Relaxed structures: Fm-3m Ir(111) on P42/mnm GeO2(100)

10 cells of Ir(111) on 5 of GeO2(100), with [21-3] along [012]; the film is strained by +1.0% and −1.5% in the plane and +0.3% along its normal. The learned potential PET-MAD placed the film on the substrate, for up to three pairs of terminations. DFT then relaxed up to 6 Å on each side of the interface, with the rest of the substrate held and the rest of the film rigid, and the same atoms of each slab alone.

The interface (Ge40Ir60O80), relaxed in r2SCAN+rVV10:
180
Lattice="-5.7505 4.3996 0 -2.8753 -8.7991 0 0 0 44.8" pbc="T T F"
O -2.876 -7.196 7.238
O -5.751 -2.797 7.238
O -2.876 -2.797 7.238
O -5.751 1.603 7.238
O -2.876 1.603 7.238
Ge -4.314 -6.675 8.21
Ge -7.189 -2.275 8.21
Ge -4.314 -2.275 8.21
Ge -1.438 -2.275 8.21
Ge -4.314 2.125 8.21
O -5.75 -5.596 8.981
O -2.875 -5.596 8.981
O -5.75 -1.196 8.981
O -2.875 -1.196 8.981
O -5.75 3.203 8.981
O -7.188 -3.476 9.595
O -4.313 -3.476 9.595
O -1.438 -3.476 9.595
O -4.313 0.923 9.595
O -1.438 0.923 9.595
Ge -2.875 -8.797 10.409
Ge -5.75 -4.397 10.409
Ge -2.875 -4.397 10.409
Ge -5.75 0.002 10.409
Ge -2.875 0.002 10.409
O -7.188 -5.254 11.253
O -4.312 -5.254 11.253
O -7.188 -0.855 11.253
O -4.312 -0.855 11.253
O -1.437 -0.855 11.253
O -2.875 -7.454 11.761
O -5.751 -3.055 11.761
O -2.875 -3.055 11.761
O -5.751 1.345 11.761
O -2.875 1.345 11.761
Ge -4.313 -6.599 12.612
Ge -7.188 -2.2 12.612
Ge -4.313 -2.2 12.612
Ge -1.438 -2.2 12.612
Ge -4.313 2.2 12.612
O -5.75 -5.744 13.467
O -2.875 -5.744 13.467
O -5.75 -1.344 13.467
O -2.875 -1.344 13.467
O -5.75 3.055 13.467
O -7.188 -3.544 13.956
O -4.313 -3.544 13.956
O -1.438 -3.544 13.956
O -4.313 0.856 13.956
O -1.438 0.856 13.956
Ge -5.75 -4.4 14.812
Ge -2.875 -4.4 14.812
Ge -5.75 0 14.812
Ge -2.875 0 14.812
Ge 0 0 14.812
O -7.188 -5.255 15.667
O -4.313 -5.255 15.667
O -7.188 -0.856 15.667
O -4.313 -0.856 15.667
O -1.438 -0.856 15.667
O -2.875 -7.455 16.156
O -5.75 -3.055 16.156
O -2.875 -3.055 16.156
O -5.75 1.344 16.156
O -2.875 1.344 16.156
Ge -4.313 -6.599 17.011
Ge -7.188 -2.2 17.011
Ge -4.313 -2.2 17.011
Ge -1.438 -2.2 17.011
Ge -4.313 2.2 17.011
O -5.75 -5.744 17.867
O -2.875 -5.744 17.867
O -5.75 -1.344 17.867
O -2.875 -1.344 17.867
O -5.75 3.055 17.867
O -7.188 -3.544 18.355
O -4.313 -3.544 18.355
O -1.438 -3.544 18.355
O -4.313 0.856 18.355
O -1.438 0.856 18.355
Ge -5.75 -4.4 19.211
Ge -2.875 -4.4 19.211
Ge -5.75 0 19.211
Ge -2.875 0 19.211
Ge 0 0 19.211
O -4.327 -0.841 20.039
O -7.18 -5.279 20.08
O -4.304 -5.275 20.063
O -7.197 -0.853 20.059
O -1.43 -0.843 20.051
O -2.864 -2.99 20.489
O -2.868 -7.554 20.607
O -5.793 -3.068 20.566
O -2.861 1.277 20.641
O -5.73 1.373 20.566
Ge -4.313 -2.17 21.313
Ge -7.245 -2.189 21.426
Ge -1.434 -2.103 21.383
Ge -4.264 -6.693 21.506
Ge -4.306 2.17 21.46
O -5.688 -5.762 22.234
O -5.794 -1.323 22.166
O -2.915 -1.281 22.242
O -2.89 -5.819 22.309
O -5.715 3.084 22.355
O -4.292 -3.453 22.633
O -1.43 -3.502 22.576
O -7.122 -3.492 23.003
O -1.425 0.782 23.037
O -4.37 0.895 22.95
Ge -5.628 -4.457 23.481
Ge -5.846 -0.083 23.454
Ge -2.825 -3.679 23.747
Ge -5.676 4.326 23.843
Ge -2.998 -0.172 23.953
O -6.651 -5.453 24.525
O -1.573 -4.78 24.529
O -2.413 -2.123 24.549
O -4.735 -1.059 24.477
O -4.187 -4.504 24.656
Ir -0.3 -0.327 26.294
Ir -2.852 0.53 26.408
Ir -6.383 -5.641 26.53
Ir -4.885 -1.221 26.54
Ir -3.733 -6.548 26.602
Ir -1.684 -4.79 26.592
Ir -4.339 -3.914 26.618
Ir -6.929 -2.993 26.619
Ir -2.281 -2.109 26.565
Ir -5.45 1.415 26.603
Ir -2.21 -6.244 28.741
Ir -4.813 -5.375 28.722
Ir -7.386 -4.497 28.728
Ir -2.775 -3.608 28.714
Ir -5.354 -2.718 28.699
Ir -0.772 -1.819 28.696
Ir -3.339 -0.97 28.711
Ir -5.923 -0.083 28.727
Ir -1.341 0.787 28.71
Ir -3.919 1.672 28.704
Ir -2.68 -7.725 30.946
Ir -5.28 -6.836 30.928
Ir -3.253 -5.086 30.932
Ir -5.842 -4.202 30.934
Ir -1.243 -3.315 30.932
Ir -3.834 -2.436 30.925
Ir -6.423 -1.553 30.938
Ir -1.817 -0.674 30.914
Ir -4.405 0.2 30.94
Ir -4.98 2.841 30.935
Ir -3.739 -6.555 33.148
Ir -6.326 -5.675 33.148
Ir -1.726 -4.795 33.148
Ir -4.314 -3.915 33.148
Ir -6.901 -3.035 33.148
Ir -2.301 -2.155 33.148
Ir -4.889 -1.275 33.148
Ir -0.288 -0.395 33.148
Ir -2.876 0.485 33.148
Ir -5.464 1.365 33.148
Ir -2.201 -6.274 35.35
Ir -4.788 -5.394 35.35
Ir -7.376 -4.514 35.35
Ir -2.776 -3.635 35.35
Ir -5.363 -2.755 35.35
Ir -0.763 -1.875 35.35
Ir -3.351 -0.995 35.35
Ir -5.938 -0.115 35.35
Ir -1.338 0.765 35.35
Ir -3.926 1.645 35.35
Ir -2.68 -7.756 37.515
Ir -5.268 -6.876 37.515
Ir -3.255 -5.116 37.515
Ir -5.843 -4.236 37.515
Ir -1.242 -3.356 37.515
Ir -3.83 -2.476 37.515
Ir -6.418 -1.596 37.515
Ir -1.817 -0.716 37.515
Ir -4.405 0.164 37.515
Ir -4.98 2.803 37.515

The strained slab of Fm-3m Ir(111) alone (Ir60), relaxed in r2SCAN+rVV10:
60
Lattice="-5.7505 4.3996 0 -2.8753 -8.7991 0 0 0 24" pbc="T T F"
Ir -3.724 -6.511 6.534
Ir -6.312 -5.631 6.534
Ir -1.711 -4.751 6.534
Ir -4.299 -3.871 6.534
Ir -6.887 -2.991 6.534
Ir -2.286 -2.111 6.534
Ir -4.874 -1.232 6.534
Ir -0.274 -0.352 6.534
Ir -2.862 0.528 6.534
Ir -5.449 1.408 6.534
Ir -2.199 -6.237 8.695
Ir -4.787 -5.357 8.695
Ir -7.375 -4.477 8.695
Ir -2.774 -3.597 8.695
Ir -5.362 -2.717 8.695
Ir -0.762 -1.837 8.695
Ir -3.35 -0.958 8.695
Ir -5.937 -0.078 8.695
Ir -1.337 0.802 8.695
Ir -3.925 1.682 8.695
Ir -2.672 -7.705 10.902
Ir -5.26 -6.826 10.902
Ir -3.247 -5.066 10.902
Ir -5.835 -4.186 10.902
Ir -1.234 -3.306 10.902
Ir -3.822 -2.426 10.902
Ir -6.41 -1.546 10.902
Ir -1.809 -0.666 10.902
Ir -4.397 0.214 10.902
Ir -4.972 2.854 10.902
Ir -3.728 -6.551 13.12
Ir -6.315 -5.671 13.12
Ir -1.715 -4.791 13.12
Ir -4.303 -3.911 13.12
Ir -6.89 -3.031 13.12
Ir -2.29 -2.151 13.12
Ir -4.878 -1.271 13.12
Ir -0.277 -0.391 13.12
Ir -2.865 0.489 13.12
Ir -5.453 1.368 13.12
Ir -2.189 -6.271 15.322
Ir -4.777 -5.391 15.322
Ir -7.365 -4.511 15.322
Ir -2.765 -3.631 15.322
Ir -5.352 -2.751 15.322
Ir -0.752 -1.871 15.322
Ir -3.34 -0.991 15.322
Ir -5.927 -0.111 15.322
Ir -1.327 0.769 15.322
Ir -3.915 1.649 15.322
Ir -2.669 -7.752 17.487
Ir -5.257 -6.872 17.487
Ir -3.244 -5.112 17.487
Ir -5.832 -4.232 17.487
Ir -1.231 -3.352 17.487
Ir -3.819 -2.472 17.487
Ir -6.407 -1.592 17.487
Ir -1.806 -0.713 17.487
Ir -4.394 0.167 17.487
Ir -4.969 2.807 17.487
